Relaxed surfaces of AsSb3Te6 (Cm)

Miller indices refer to the conventional cell with roughly a = 20.3 Å, b = 4.2 Å, c = 7.3 Å, beta = 96.9°. A slab's termination, or an adsorbate's site, needn't be the most stable one. Unless it was free, the lattice is the bulk crystal's, which may come from another functional.

A (100) slab (2 As, 6 Sb and 12 Te atoms), relaxed in r2SCAN+D4 with the first 8 atoms held:
20
Lattice="4.2299 0 0 0 7.3399 0 0 0 31.8761" pbc="T T F"
Sb 2.115 6.099 12.698
As 0 2.355 12.924
Te 0 0.071 14.428
Te 2.115 3.524 14.391
Te 2.115 1.147 17.448
Te 0 4.884 17.484
Sb 0 2.406 19.092
Sb 2.115 6.061 19.295
Te 0 2.398 7.129
Te 2.115 6.131 7.196
Sb 2.115 3.656 8.777
Sb 0 7.31 8.985
Te 0 4.814 10.841
Te 2.115 1.261 10.936
Te 0 0.006 21.237
Te 2.115 3.569 21.154
Sb 0 4.856 23.017
As 2.115 1.103 23.231
Te 0 2.26 24.692
Te 2.115 6.182 24.742

A (010) slab (6 As, 18 Sb and 36 Te atoms), relaxed in r2SCAN+D4:
60
Lattice="7.3399 0 0 -2.4809 20.6162 0 0 0 24.8548" pbc="T T F"
Te 7.306 0.112 6.847
Te 2.625 17.149 6.77
Te 2.371 3.54 7.004
Sb 0.342 18.85 6.962
Te 0.204 6.722 7.176
Te 2.383 10.3 7.157
As 4.52 2.106 7.346
Sb 5.147 8.192 7.321
Sb -0.496 12.131 7.263
Te 4.521 13.784 7.362
Te -0.995 17.09 8.684
Sb 3.917 18.718 8.708
Sb 0.979 1.839 8.879
As 3.226 12.1 8.914
Te 3.721 0.097 8.984
Te 1.023 13.722 9.011
Te 5.855 3.498 9.19
Sb 1.39 8.393 9.173
Te 5.945 10.214 9.2
Te 3.773 6.635 9.268
Te 2.52 16.861 11.172
Te -2.463 20.571 11.259
Te 2.577 3.548 11.394
Sb 0.122 18.601 11.397
As 4.856 2.041 11.496
Te 4.806 13.761 11.503
Te 0.136 6.539 11.555
Te 2.534 10.229 11.57
Sb -0.071 12.164 11.647
Sb 4.985 8.134 11.698
Sb 1.169 1.856 13.208
Sb 3.745 18.442 13.156
Te -1.104 16.847 13.3
Te 1.293 20.537 13.284
Te 6.047 3.453 13.352
As 3.615 12.349 13.358
Sb 1.362 8.293 13.458
Te 1.337 13.856 13.461
Te -1.223 10.263 13.595
Te 3.761 6.553 13.682
Te 2.532 16.943 15.587
Te 4.614 13.806 15.665
Sb 0.15 18.702 15.682
Te 4.705 20.522 15.655
Te 2.263 3.414 15.844
As 4.466 1.792 15.941
Te 2.481 10.405 15.871
Sb -0.261 12.147 15.976
Sb 5.158 8.41 16.146
Te 0.245 6.782 16.171
Te 5.762 3.476 17.492
As 3.28 12.414 17.509
Sb 3.907 18.5 17.533
Sb 0.745 1.823 17.592
Te -1.036 17.03 17.679
Te 1.142 20.608 17.698
Sb 1.582 8.542 17.893
Te 1.131 13.848 17.851
Te 6.066 10.42 18.007
Te 3.865 6.841 18.084

A (40-1) slab (3 As, 9 Sb and 18 Te atoms), relaxed in r2SCAN+D4 with the first 12 atoms held:
30
Lattice="4.2299 0 0 2.115 16.9374 0 0 0 28.1855" pbc="T T F"
Te 2.115 6.925 11.607
Te 2.115 1.246 12.111
Sb 4.23 9.019 12.181
Te 2.115 11.17 12.868
Te 4.23 4.208 13.738
Sb 4.23 13.347 13.795
As 2.115 6.028 14.191
Te 2.115 15.347 14.333
Te 4.23 8.116 15.106
Sb 2.115 10.323 15.858
Te 2.115 1.101 16.074
Te 4.23 12.36 16.578
Te 2.115 12.632 7.197
Sb 4.23 14.807 7.843
Te 4.23 0.011 8.392
Te 4.23 9.88 9.242
Sb 2.115 2.416 9.467
As 2.115 11.668 9.643
Te 4.23 4.303 9.853
Te 4.23 13.896 10.528
Sb 2.115 16.177 11.313
Sb 4.23 3.128 16.782
Te 2.115 5.372 17.49
Te 2.115 15.245 18.207
Sb 4.23 7.666 18.387
As 2.115 0.011 18.503
Te 2.115 9.679 18.828
Te 4.23 2.307 19.622
Sb 2.115 4.466 20.19
Te 4.23 6.588 20.996

A (20-1) slab (3 As, 9 Sb and 18 Te atoms), relaxed in r2SCAN+D4 with the first 10 atoms held:
30
Lattice="4.2299 0 0 2.115 11.9775 0 0 0 30.5161" pbc="T T F"
Te 4.23 4.472 13.457
Te 4.23 0.05 13.656
Sb 2.115 2.415 13.704
Sb 4.23 9.776 13.82
Te 2.115 7.619 14.069
Sb 4.23 0.38 16.746
Te 2.115 2.538 16.654
As 2.115 7.75 16.801
Te 4.23 10.029 16.87
Te 4.23 5.892 17.059
Te 4.23 8.254 7.124
Te 4.232 3.711 7.351
Sb 2.114 6.349 7.412
Sb 2.117 1.493 7.649
Te 2.118 11.237 7.847
Sb 4.23 4.059 10.31
Te 2.118 6.203 10.292
Te 2.115 1.647 10.467
As 2.128 11.241 10.502
Te 4.228 9.423 10.797
Te 4.23 0.867 19.723
Te 2.113 8.381 20.106
Sb 4.227 10.805 20.066
Te 2.11 3.898 20.27
Sb 4.229 6.029 20.285
As 2.119 3.725 22.942
Sb 2.114 8.53 22.942
Te 4.226 10.805 22.914
Te 4.226 6.3 23.207
Te 4.228 2.044 23.296
